Relaxed structures: Im-3m Na(110) on Pm-3m ScPt(110)

4 cells of Na(110) on 3 of ScPt(110), with [1-10] along [1-11]; the film is strained by −3.9% and −3.9% in the plane and +3.1% along its normal. The learned potential PET-MAD placed the film on the substrate, for up to three pairs of terminations. DFT then relaxed up to 6 Å on each side of the interface, with the rest of the substrate held and the rest of the film rigid, and the same atoms of each slab alone.

The interface (Na16Pt15Sc15), relaxed in r2SCAN+rVV10:
46
Lattice="3.2821 4.6415 0 -6.5641 4.6415 0 0 0 34.56" pbc="T T F"
Sc -3.279 4.632 6.788
Sc 0.003 4.632 6.788
Sc -3.279 9.274 6.788
Pt -1.641 2.309 7.045
Pt -4.923 6.95 7.045
Pt -1.641 6.95 7.045
Sc 0 2.311 9.134
Pt -4.927 4.631 9.089
Pt -1.644 4.631 9.089
Pt 1.637 4.631 9.089
Sc -3.282 6.952 9.134
Sc 0 6.953 9.134
Sc 0 0 11.423
Pt -1.641 2.321 11.423
Pt 1.641 2.321 11.423
Sc -3.282 4.641 11.423
Sc 0 4.641 11.423
Pt -1.641 6.962 11.423
Sc -0.004 2.322 13.712
Pt -4.916 4.639 13.747
Pt 1.637 4.646 13.727
Sc -3.261 6.97 13.734
Sc -0.014 6.964 13.741
Pt -1.642 4.652 13.751
Pt -1.643 2.334 15.85
Pt -4.92 6.961 15.824
Sc -0.003 0.014 16.021
Sc 0.012 4.628 16.027
Sc -3.278 4.654 16.029
Pt -1.635 6.963 15.951
Na -1.626 1.802 18.689
Na 1.694 2.599 18.665
Na -4.886 3.686 18.851
Na -1.617 5.197 18.955
Na 0.063 0.466 21.777
Na 0.115 3.951 21.822
Na -3.183 2.795 21.921
Na -3.236 6.268 21.93
Na -1.538 1.655 24.925
Na 1.744 2.815 24.925
Na -4.82 3.975 24.925
Na -1.538 5.136 24.925
Na 0.1 0.494 27.891
Na -3.182 2.814 27.891
Na 0.1 3.975 27.891
Na -3.182 6.296 27.891

The strained slab of Im-3m Na(110) alone (Na16), relaxed in r2SCAN+rVV10:
16
Lattice="3.2821 4.6415 0 -6.5641 4.6415 0 0 0 22.4" pbc="T T F"
Na -1.531 1.661 6.634
Na 1.751 2.821 6.634
Na -4.813 3.982 6.634
Na -1.531 5.142 6.634
Na 0.113 0.502 9.684
Na -3.169 2.823 9.684
Na 0.113 3.983 9.684
Na -3.169 6.304 9.684
Na -1.528 1.656 12.698
Na 1.754 2.817 12.698
Na -4.811 3.977 12.698
Na -1.528 5.138 12.698
Na 0.109 0.495 15.665
Na -3.173 2.816 15.665
Na 0.109 3.977 15.665
Na -3.173 6.297 15.665
